Relaxed point defects in Ba2Ru7O18 (P-1)

Each is one defect in a periodic cell, named by the atoms that it adds and removes. Nearby atoms may have rearranged, and its site needn't be the most stable one. Unless it was free, the lattice is the bulk crystal's, which may come from another functional.

One interstitial N atom (Ba8NO72Ru28, net moment 1.1 μB), relaxed in r2SCAN with the lattice free:
109
Lattice="-3.1739 -5.7458 -7.4535 -10.5786 -18.7314 -7.4187 -13.6129 -0.066 0.0326" pbc="T T T"
O -25.296 -21.829 -13.406
O -18.486 -21.81 -13.43
O -15.802 -22.069 -13.169
O -22.614 -22.117 -13.129
Ru -23.835 -20.767 -12.593
Ru -17.033 -20.738 -12.618
O -18.508 -19.449 -11.964
O -11.69 -19.414 -11.963
O -22.604 -19.885 -11.518
O -15.802 -19.87 -11.527
O -20.262 -21.57 -11.24
O -13.432 -21.53 -11.24
O -20.832 -15.273 -11
O -14.022 -15.233 -11.037
O -11.639 -16.908 -10.755
O -18.452 -16.959 -10.735
Ru -19.012 -20.288 -10.256
Ru -12.189 -20.269 -10.257
O -22.561 -17.387 -10.285
O -15.755 -17.375 -10.309
Ru -15.297 -13.819 -10.273
Ru -8.405 -13.783 -10.304
N -10.073 -12.79 -10.031
O -20.414 -19.103 -9.888
O -13.604 -19.09 -9.888
O -16.694 -12.628 -9.893
Ru -22.314 -19.355 -9.762
Ru -15.504 -19.346 -9.77
Ru -18.581 -12.891 -9.771
Ru -11.886 -12.884 -9.836
Ru -17.211 -16.089 -9.663
Ru -10.413 -16.012 -9.649
O -9.217 -12.097 -9.464
O -24.346 -19.466 -9.267
O -17.553 -19.446 -9.283
O -20.491 -13.072 -9.281
O -13.878 -12.949 -9.292
O -11.766 -14.737 -9.156
O -18.431 -14.727 -9.111
O -15.767 -15.015 -8.84
O -9.035 -14.969 -8.782
Ba -13.651 -16.676 -8.354
Ba -20.494 -16.654 -8.329
Ba -16.762 -10.201 -8.333
Ba -10.043 -9.96 -8.214
O -10.808 -16.956 -8.065
O -13.916 -10.494 -8.07
O -7.09 -10.498 -8.11
O -15.499 -18.761 -7.95
O -17.603 -16.982 -8.049
O -11.783 -12.255 -7.989
O -22.296 -18.779 -7.938
O -18.556 -12.288 -7.938
Ru -10.59 -18.736 -7.43
Ru -20.462 -12.32 -7.39
Ru -13.681 -12.286 -7.418
O -15.595 -12.309 -6.855
O -11.903 -5.805 -6.886
O -5.096 -5.779 -6.916
O -13.486 -14.069 -6.763
O -8.748 -12.289 -6.846
O -16.574 -7.617 -6.776
O -9.804 -7.584 -6.8
O -20.258 -14.121 -6.748
Ba -17.427 -14.408 -6.465
Ba -10.629 -14.347 -6.504
Ba -13.746 -7.894 -6.489
Ba -6.916 -7.861 -6.465
O -18.411 -9.597 -5.978
O -11.657 -9.57 -6.005
O -15.741 -9.883 -5.686
O -8.943 -9.843 -5.714
O -6.728 -11.594 -5.551
O -9.844 -5.129 -5.557
O -3.029 -5.086 -5.582
O -13.54 -11.631 -5.538
Ru -16.959 -8.512 -5.175
Ru -10.181 -8.495 -5.19
Ru -11.889 -5.234 -5.063
Ru -5.045 -5.189 -5.094
Ru -15.582 -11.729 -5.043
Ru -8.77 -11.696 -5.042
O -17.478 -11.981 -4.911
O -10.674 -11.95 -4.936
O -13.788 -5.492 -4.947
O -6.953 -5.448 -4.919
Ru -18.895 -10.804 -4.552
Ru -12.092 -10.777 -4.577
O -4.766 -7.144 -4.609
Ru -15.193 -4.303 -4.57
Ru -8.391 -4.274 -4.58
O -11.629 -7.207 -4.524
O -8.9 -7.627 -4.202
O -15.688 -7.667 -4.092
O -13.373 -9.339 -3.802
O -6.524 -9.318 -3.814
O -13.941 -3.042 -3.579
O -7.146 -3.002 -3.593
O -4.725 -4.644 -3.362
O -11.608 -4.712 -3.303
O -8.924 -5.136 -2.884
O -15.669 -5.178 -2.848
Ru -10.381 -3.83 -2.223
Ru -3.539 -3.797 -2.23
O -11.599 -2.482 -1.692
O -4.77 -2.462 -1.684
O -8.946 -2.741 -1.401
O -2.085 -2.743 -1.405
Ru -6.826 -0.036 0.015

One interstitial Cl atom (Ba8ClO72Ru28, net moment 1 μB), relaxed in r2SCAN with the lattice free:
109
Lattice="-3.1753 -5.7447 -7.4762 -10.6291 -18.7506 -7.405 -13.6384 -0.1037 0.0697" pbc="T T T"
O -25.318 -21.858 -13.391
O -18.611 -21.839 -13.438
O -15.968 -22.132 -13.155
O -22.634 -22.154 -13.129
Ru -23.847 -20.788 -12.595
Ru -17.193 -20.761 -12.612
O -18.599 -19.474 -11.95
O -11.699 -19.408 -12.002
O -22.631 -19.936 -11.479
O -15.931 -19.907 -11.508
O -13.438 -21.55 -11.276
O -20.315 -21.608 -11.201
O -20.786 -15.297 -11.048
O -14.01 -15.264 -11.049
O -18.466 -16.974 -10.749
O -11.709 -16.942 -10.726
Ru -8.428 -13.758 -10.439
Ru -12.2 -20.291 -10.278
O -22.607 -17.445 -10.308
O -15.779 -17.391 -10.322
Ru -15.286 -13.837 -10.271
Ru -19.067 -20.335 -10.22
O -9.899 -12.612 -10.073
O -13.657 -19.154 -9.915
O -16.684 -12.654 -9.909
O -20.459 -19.142 -9.838
Ru -18.597 -12.89 -9.816
Ru -11.775 -12.858 -9.826
Ru -22.364 -19.405 -9.727
Ru -15.561 -19.404 -9.749
Ru -17.235 -16.106 -9.659
Ru -10.435 -16.069 -9.697
O -17.594 -19.488 -9.256
O -20.572 -12.953 -9.339
O -13.833 -12.983 -9.306
O -24.399 -19.521 -9.235
O -11.584 -14.686 -9.161
O -18.445 -14.738 -9.135
O -8.889 -15.11 -8.977
O -15.769 -15.044 -8.844
Ba -13.695 -16.716 -8.353
Ba -16.734 -10.221 -8.377
Ba -9.94 -10.098 -8.434
Ba -20.425 -16.793 -8.291
O -10.841 -16.959 -8.087
O -13.901 -10.526 -8.078
O -7.097 -10.386 -8.051
O -17.636 -17.023 -8.046
O -18.535 -12.27 -7.976
O -11.804 -12.298 -8.004
O -22.349 -18.805 -7.907
O -15.526 -18.782 -7.943
Cl -9.014 -13.67 -7.759
Ru -24.255 -18.846 -7.35
Ru -13.691 -12.317 -7.425
Ru -20.38 -12.239 -7.394
O -15.597 -12.324 -6.857
O -8.752 -12.079 -6.903
O -11.881 -5.841 -6.885
O -5.07 -5.781 -6.936
O -16.569 -7.632 -6.774
O -9.775 -7.604 -6.792
O -13.574 -14.114 -6.748
O -20.181 -14.056 -6.644
Ba -6.91 -7.897 -6.565
Ba -17.453 -14.406 -6.484
Ba -13.711 -7.921 -6.495
Ba -10.981 -14.545 -5.983
O -18.395 -9.628 -5.969
O -11.606 -9.592 -5.988
O -15.702 -9.904 -5.708
O -8.925 -9.852 -5.667
O -6.696 -11.54 -5.556
O -9.844 -5.161 -5.559
O -3.023 -5.049 -5.617
O -13.536 -11.657 -5.533
Ru -16.925 -8.57 -5.184
Ru -10.16 -8.509 -5.177
Ru -11.868 -5.255 -5.056
Ru -5.075 -5.197 -5.105
Ru -15.578 -11.758 -5.033
Ru -8.768 -11.689 -4.992
O -6.979 -5.47 -4.976
O -17.48 -12.005 -4.906
O -10.668 -11.979 -4.899
O -13.769 -5.512 -4.949
Ru -12.089 -10.788 -4.555
O -4.763 -7.156 -4.614
Ru -15.172 -4.323 -4.576
Ru -8.403 -4.302 -4.588
Ru -18.882 -10.828 -4.53
O -11.629 -7.232 -4.513
O -15.698 -7.68 -4.095
O -8.929 -7.635 -4.098
O -13.369 -9.36 -3.781
O -6.538 -9.308 -3.842
O -13.914 -3.055 -3.591
O -7.171 -3.027 -3.599
O -4.745 -4.658 -3.351
O -11.586 -4.732 -3.295
O -15.667 -5.197 -2.872
O -8.886 -5.143 -2.871
Ru -3.512 -3.817 -2.269
Ru -10.359 -3.854 -2.205
O -11.579 -2.509 -1.655
O -4.784 -2.474 -1.664
O -2.053 -2.757 -1.466
O -8.907 -2.783 -1.38
Ru -6.805 -0.062 0.029
